Relaxed structures: R3c BaB2O4(11-20) on Fd-3m C(110)

1 cell of BaB2O4(11-20) on 10 of C(110), with [1-10-1] along [3-32]; the film is strained by +0.4% and −0.9% in the plane and +0.1% along its normal. The learned potential PET-MAD placed the film on the substrate, for up to three pairs of terminations. DFT then relaxed up to 6 Å on each side of the interface, with the rest of the substrate held and the rest of the film rigid, and the same atoms of each slab alone.

The interface (36 B, 18 Ba, 220 C, 20 H and 72 O atoms), relaxed in r2SCAN+rVV10:
366
Lattice="-7.5494 3.5588 0 -2.5165 -10.6764 0 0 0 46.08" pbc="T T F"
H -5.034 -9.48 6.51
H -2.518 -9.48 6.51
H -8.808 -7.426 6.511
H -6.292 -7.426 6.511
H -3.775 -7.426 6.511
H -7.551 -5.921 6.51
H -5.034 -5.921 6.51
H -2.518 -5.921 6.51
H -8.808 -3.867 6.511
H -6.292 -3.867 6.511
H -3.775 -3.867 6.511
H -1.259 -3.867 6.511
H -7.551 -2.362 6.51
H -5.034 -2.362 6.51
H -2.518 -2.362 6.51
H -6.292 -0.309 6.511
H -3.775 -0.309 6.511
H -1.259 -0.309 6.511
H -7.551 1.197 6.51
H -5.034 1.197 6.51
C -5.033 -8.879 7.422
C -2.517 -8.879 7.422
C -6.291 -8.026 7.422
C -3.775 -8.026 7.422
C -7.55 -5.32 7.422
C -5.033 -5.32 7.422
C -2.517 -5.32 7.422
C -8.808 -4.467 7.422
C -6.291 -4.467 7.422
C -3.775 -4.467 7.422
C -1.258 -4.468 7.422
C -7.55 -1.761 7.422
C -5.033 -1.761 7.422
C -2.517 -1.761 7.422
C -6.291 -0.909 7.422
C -3.775 -0.909 7.422
C -1.258 -0.909 7.422
C -7.55 1.797 7.422
C -5.033 1.797 7.422
C -6.291 2.65 7.422
C -8.808 -7.115 8.65
C -6.292 -7.115 8.65
C -3.775 -7.115 8.65
C -8.808 -3.556 8.65
C -6.292 -3.556 8.65
C -3.775 -3.556 8.65
C -1.259 -3.556 8.65
C -6.292 0.003 8.65
C -3.775 0.003 8.65
C -1.259 0.003 8.65
C -2.517 -9.791 8.65
C -7.55 -6.232 8.65
C -5.033 -6.232 8.65
C -2.517 -6.232 8.65
C -7.55 -2.673 8.65
C -5.033 -2.673 8.65
C -2.517 -2.673 8.65
C -7.55 0.886 8.65
C -5.033 0.886 8.65
C -2.517 0.886 8.65
C -5.033 -8.898 9.906
C -2.516 -8.898 9.906
C -6.292 -8.008 9.906
C -3.775 -8.008 9.906
C -7.549 -5.339 9.906
C -5.033 -5.339 9.906
C -2.516 -5.339 9.906
C -8.808 -4.449 9.906
C -6.292 -4.449 9.906
C -3.775 -4.449 9.906
C -1.259 -4.449 9.906
C -7.549 -1.78 9.906
C -5.033 -1.78 9.906
C -2.516 -1.78 9.906
C -6.292 -0.89 9.906
C -3.775 -0.89 9.906
C -1.259 -0.89 9.906
C -7.549 1.778 9.906
C -5.033 1.778 9.906
C -6.292 2.669 9.906
C -2.516 -9.787 11.161
C -8.808 -7.118 11.161
C -6.291 -7.118 11.161
C -3.775 -7.118 11.161
C -7.549 -6.228 11.161
C -5.033 -6.228 11.161
C -2.516 -6.228 11.161
C -8.808 -3.559 11.161
C -6.291 -3.559 11.161
C -3.775 -3.559 11.161
C -1.258 -3.559 11.161
C -7.549 -2.669 11.161
C -5.033 -2.669 11.161
C -2.516 -2.669 11.161
C -6.291 0 11.161
C -3.775 0 11.161
C -1.258 0 11.161
C -7.549 0.89 11.161
C -5.033 0.89 11.161
C -2.516 0.89 11.161
C -5.033 -8.897 12.419
C -2.517 -8.897 12.419
C -6.291 -8.007 12.419
C -3.775 -8.007 12.419
C -7.549 -5.338 12.419
C -5.033 -5.338 12.419
C -2.516 -5.338 12.419
C -8.808 -4.448 12.419
C -6.291 -4.448 12.419
C -3.775 -4.449 12.419
C -1.258 -4.449 12.419
C -7.549 -1.779 12.419
C -5.033 -1.779 12.419
C -2.516 -1.779 12.419
C -6.291 -0.89 12.419
C -3.775 -0.89 12.419
C -1.258 -0.89 12.419
C -7.549 1.779 12.419
C -5.033 1.779 12.419
C -6.291 2.669 12.419
C -2.516 -9.787 13.677
C -8.808 -7.118 13.677
C -6.291 -7.118 13.677
C -3.775 -7.118 13.677
C -7.549 -6.228 13.677
C -5.033 -6.228 13.677
C -2.516 -6.228 13.677
C -8.808 -3.559 13.677
C -6.291 -3.559 13.677
C -3.775 -3.559 13.677
C -1.258 -3.559 13.677
C -7.549 -2.669 13.677
C -5.033 -2.669 13.677
C -2.516 -2.669 13.677
C -6.291 0 13.677
C -3.775 0 13.677
C -1.258 0 13.677
C -7.549 0.89 13.677
C -5.033 0.89 13.677
C -2.516 0.89 13.677
C -5.033 -8.897 14.935
C -2.517 -8.897 14.935
C -6.291 -8.007 14.935
C -3.775 -8.007 14.935
C -7.549 -5.338 14.935
C -5.033 -5.338 14.935
C -2.516 -5.338 14.935
C -8.808 -4.448 14.935
C -6.291 -4.448 14.935
C -3.775 -4.449 14.935
C -1.258 -4.449 14.935
C -7.549 -1.779 14.935
C -5.033 -1.779 14.935
C -2.516 -1.779 14.935
C -6.291 -0.89 14.935
C -3.775 -0.89 14.935
C -1.258 -0.89 14.935
C -7.549 1.779 14.935
C -5.033 1.779 14.935
C -6.291 2.669 14.935
C -2.516 -9.787 16.193
C -8.808 -7.118 16.193
C -6.291 -7.118 16.193
C -3.775 -7.118 16.193
C -7.549 -6.228 16.193
C -5.033 -6.228 16.193
C -2.516 -6.228 16.193
C -8.808 -3.559 16.193
C -6.291 -3.559 16.193
C -3.775 -3.559 16.193
C -1.258 -3.559 16.193
C -7.549 -2.669 16.193
C -5.033 -2.669 16.193
C -2.516 -2.669 16.193
C -6.291 0 16.193
C -3.775 0 16.193
C -1.258 0 16.193
C -7.549 0.89 16.193
C -5.033 0.89 16.193
C -2.516 0.89 16.193
C -5.032 -8.886 17.439
C -2.521 -8.891 17.445
C -6.288 -7.999 17.448
C -3.776 -7.998 17.443
C -7.558 -5.332 17.441
C -5.03 -5.332 17.444
C -8.811 -4.448 17.449
C -7.54 -1.783 17.447
C -5.036 -1.784 17.447
C -2.521 -1.78 17.448
C -3.78 -0.896 17.449
C -1.263 -0.896 17.446
C -7.551 1.784 17.445
C -5.031 1.789 17.444
C -6.29 2.67 17.444
C -2.514 -5.335 17.45
C -6.293 -4.458 17.462
C -3.775 -4.456 17.454
C -1.252 -4.457 17.451
C -6.288 -0.894 17.45
C -2.524 -9.829 18.726
C -8.807 -7.072 18.734
C -6.286 -7.059 18.732
C -3.778 -7.066 18.725
C -2.51 -6.262 18.738
C -7.545 -6.229 18.734
C -5.038 -6.214 18.731
C -6.291 -3.581 18.728
C -8.803 -3.527 18.749
C -1.256 -3.53 18.738
C -7.537 -2.723 18.745
C -6.29 0.026 18.725
C -3.781 0.027 18.726
C -1.264 0.03 18.734
C -7.55 0.852 18.73
C -5.036 0.862 18.718
C -2.525 0.852 18.723
C -3.773 -3.533 18.762
C -5.038 -2.728 18.759
C -2.515 -2.704 18.753
C -5.053 -8.775 19.738
C -2.545 -8.793 19.763
C -6.295 -8.085 19.813
C -3.781 -8.105 19.778
C -2.493 -5.255 19.828
C -7.593 -5.243 19.822
C -8.829 -4.566 19.827
C -3.756 -4.584 19.827
C -1.245 -4.557 19.81
C -7.536 -1.672 19.774
C -5.034 -1.658 19.759
C -2.517 -1.671 19.806
C -3.773 -0.982 19.83
C -1.259 -1 19.787
C -7.553 1.879 19.801
C -5.042 1.893 19.791
C -6.296 2.566 19.78
C -4.998 -5.274 19.893
C -6.283 -0.971 19.858
C -6.299 -4.502 20.086
O -6.425 -3.735 21.243
O -4.511 -2.75 22.229
Ba -4.873 0.56 22.323
Ba -4.413 -7.38 22.446
O -2.273 0.701 22.434
B -5.649 -3.673 22.497
O -1.857 -7.434 22.758
Ba -8.44 -1.474 22.88
O -8.237 -5.985 23.052
O -5.174 -4.937 23.063
O -0.807 -1.068 23.126
B -3.774 -2.46 23.303
B -1.535 0.097 23.338
O -6.837 -7.894 23.506
B -8.857 -4.819 23.5
O -6.5 -3.028 23.549
O -2.808 -3.314 23.767
B -7.524 -6.824 23.892
O -6.952 0.727 23.897
O -4.064 -1.323 24.048
B -7.606 1.869 24.104
B -4.914 -5.137 24.431
O -1.496 0.626 24.661
O -4.263 -6.218 24.865
O -8.921 -4.666 24.908
B -6.289 -3.155 24.935
B -2.371 -3.26 25.101
O -7.489 -6.512 25.275
O -5.381 -4.167 25.334
B -3.719 -1.212 25.399
O -7.617 2.443 25.408
O -1.521 -4.152 25.532
B -8.201 -5.448 25.807
B -0.892 -0.027 25.755
O -6.881 -2.408 25.855
O -2.869 -2.219 25.873
Ba -5.657 -8.392 26.135
O -4.155 -0.269 26.201
Ba -6.709 0.153 26.614
Ba -2.161 -6.34 26.662
O -1.144 0.367 26.996
O -8.217 -5.146 27.098
O -4.444 -6.924 27.964
O -4.92 2.149 28.065
Ba -5.876 -4.447 28.381
Ba -2.848 -1.588 28.428
O -2.87 -4.274 28.551
Ba -9.359 -6.607 28.929
O -7.85 1.486 28.871
B -4.36 -7.187 29.254
O -6.663 -0.492 29.313
B -4.61 1.803 29.299
O -1.56 -6.063 29.367
B -2.359 -4.917 29.581
O -3.829 0.685 29.623
O -5.217 -2.339 29.741
O -3.666 -8.277 29.785
B -7.372 0.636 29.757
O -4.967 -6.33 30.193
O -7.911 -4.41 30.172
B -6 -1.374 30.169
O -7.59 -8.121 30.408
B -8.594 -3.308 30.391
O -2.557 -4.563 30.927
B -3.56 0.252 30.943
O -7.485 0.786 31.143
B -3.484 -8.49 31.166
O -2.881 -0.853 31.162
O -2.702 -9.456 31.594
B -4.856 -6.482 31.58
O -6.184 -1.161 31.551
O -8.865 -2.877 31.711
B -4.873 2.2 31.754
O -4.149 -7.612 32.024
B -2.094 -5.316 32.035
O -4.073 1.055 31.968
B -6.878 -0.071 32.082
Ba -4.323 -3.048 32.404
O -5.333 -5.633 32.465
O -7.901 -7.836 32.785
Ba -7.88 -5.15 32.906
Ba -0.842 -0.889 32.952
O -2.402 -4.971 33.271
O -6.959 0.192 33.372
O -3.186 -1.586 34.238
O -6.178 -3.19 34.34
O -4.278 -9.502 34.6
Ba -4.588 0.974 34.646
Ba -4.088 -6.821 34.699
O -9.115 -3.855 35.099
Ba -8.133 -1.204 35.214
B -3.069 -1.751 35.55
O -0.425 -0.544 35.532
B -3.666 -10.014 35.646
O -7.911 -5.838 35.599
B -5.805 -3.438 35.583
B -8.566 -4.654 35.998
O -5.054 -4.56 35.99
O -6.34 -7.581 36.072
O -2.421 -2.828 36.174
O -3.602 -0.787 36.424
O -6.677 1.232 36.419
B -7.126 -6.594 36.477
O -6.195 -2.568 36.619
B -7.311 2.386 36.584
O -3.65 -9.43 36.906
B -4.663 -4.796 37.344
O -8.536 -4.372 37.356
O -3.959 -5.89 37.639
B -2.16 -2.85 37.571
O -7.18 -6.265 37.838
B -3.425 -0.764 37.827
O -7.378 3.015 37.84
B -5.958 -2.81 38.004
B -3.033 -10.003 38.076
O -1.387 -3.821 38.052
O -5.074 -3.855 38.28
O -2.663 -1.808 38.343
B -7.855 -5.146 38.368
O -3.963 0.23 38.523
Ba -5.303 -8.077 38.551
O -6.577 -2.038 38.883
Ba -6.518 0.483 38.871
O -3.191 -9.383 39.206
Ba -1.682 -6.197 39.156
O -7.865 -4.744 39.591

The strained slab of R3c BaB2O4(11-20) alone (36 B, 18 Ba and 72 O atoms), relaxed in r2SCAN+rVV10:
126
Lattice="-7.5494 3.5588 0 -2.5165 -10.6764 0 0 0 32" pbc="T T F"
O -2.918 -1.229 7.061
O -5.781 -2.235 7.471
Ba -4.295 0.879 7.491
O -4.165 -9.183 7.793
Ba -4.101 -6.668 7.796
O -9.091 -3.359 8.14
Ba -7.932 -0.985 8.132
O -7.792 -5.397 8.323
B -2.9 -1.612 8.291
O -0.159 -0.336 8.387
O -6.519 -7.412 8.617
B -5.634 -2.876 8.595
B -3.535 -9.95 8.673
B -8.549 -4.35 8.844
O -4.954 -4.103 8.82
O -2.241 -2.735 8.835
O -6.569 1.2 9.039
B -7.294 -6.439 9.1
O -3.56 -0.816 9.304
B -7.282 2.293 9.328
O -6.257 -2.315 9.765
O -3.742 -9.687 10.056
B -4.896 -4.742 10.072
O -4.26 -5.899 10.235
O -8.709 -4.359 10.246
B -2.204 -3.058 10.196
O -7.564 -6.42 10.494
O -1.416 -4.044 10.609
B -3.626 -1.109 10.658
O -7.677 2.528 10.678
B -6.281 -2.912 11.02
B -8.197 -5.334 11.118
O -5.571 -4.127 11.124
O -3.003 -2.308 11.064
B -0.859 0.103 11.086
Ba -5.716 -8.347 11.45
O -4.179 -0.301 11.548
Ba -2.169 -6.167 12.027
Ba -6.698 0.277 11.97
O -6.891 -2.4 12.068
O -1.243 0.342 12.329
O -8.317 -5.171 12.431
O -4.543 -6.95 13.297
O -5.02 2.123 13.398
Ba -5.975 -4.472 13.714
Ba -2.948 -1.613 13.761
O -2.969 -4.3 13.884
O -7.949 1.461 14.204
Ba -9.458 -6.632 14.262
B -4.46 -7.212 14.587
O -6.763 -0.518 14.646
B -4.71 1.778 14.632
O -1.66 -6.088 14.7
B -2.458 -4.943 14.914
O -3.928 0.659 14.956
O -3.765 -8.303 15.118
O -5.316 -2.364 15.075
B -7.472 0.61 15.09
O -5.066 -6.355 15.526
O -8.01 -4.436 15.505
B -6.1 -1.399 15.502
O -7.69 -8.147 15.742
B -8.693 -3.334 15.724
O -2.656 -4.588 16.26
B -3.659 0.227 16.276
B -3.584 -8.515 16.499
O -2.98 -0.878 16.495
O -7.584 0.76 16.476
O -2.801 -9.481 16.927
B -4.956 -6.508 16.913
O -6.283 -1.187 16.884
O -8.965 -2.902 17.044
B -4.973 2.174 17.087
O -4.173 1.03 17.301
O -4.248 -7.637 17.357
B -2.194 -5.341 17.369
B -6.977 -0.096 17.415
Ba -4.422 -3.074 17.738
O -5.432 -5.658 17.798
O -8 -7.861 18.118
Ba -7.98 -5.175 18.239
Ba -0.941 -0.914 18.285
O -2.501 -4.996 18.604
O -7.058 0.167 18.705
O -3.285 -1.611 19.571
O -6.278 -3.215 19.673
O -4.378 -9.527 19.933
Ba -4.187 -6.846 20.032
Ba -4.687 0.949 19.979
O -9.214 -3.88 20.432
Ba -8.232 -1.23 20.547
O -8.011 -5.863 20.932
B -5.904 -3.464 20.916
B -3.168 -1.776 20.883
O -0.524 -0.569 20.865
B -3.765 -10.04 20.979
B -8.665 -4.679 21.331
O -5.153 -4.585 21.323
O -6.44 -7.606 21.405
O -2.52 -2.853 21.507
B -7.226 -6.619 21.81
O -3.701 -0.813 21.757
O -6.776 1.207 21.752
B -7.41 2.361 21.917
O -6.294 -2.593 21.952
O -3.749 -9.456 22.239
B -4.762 -4.821 22.677
O -8.635 -4.397 22.689
B -2.26 -2.875 22.904
O -4.058 -5.915 22.972
O -7.279 -6.29 23.171
B -3.525 -0.789 23.16
O -7.477 2.99 23.173
B -6.057 -2.835 23.337
B -3.132 -10.028 23.409
O -1.486 -3.846 23.385
O -5.173 -3.88 23.614
B -7.954 -5.171 23.701
O -2.762 -1.833 23.676
Ba -5.403 -8.103 23.884
O -4.062 0.205 23.856
O -6.676 -2.064 24.216
Ba -6.617 0.458 24.204
O -3.29 -9.408 24.539
Ba -1.782 -6.223 24.489
O -7.964 -4.769 24.924
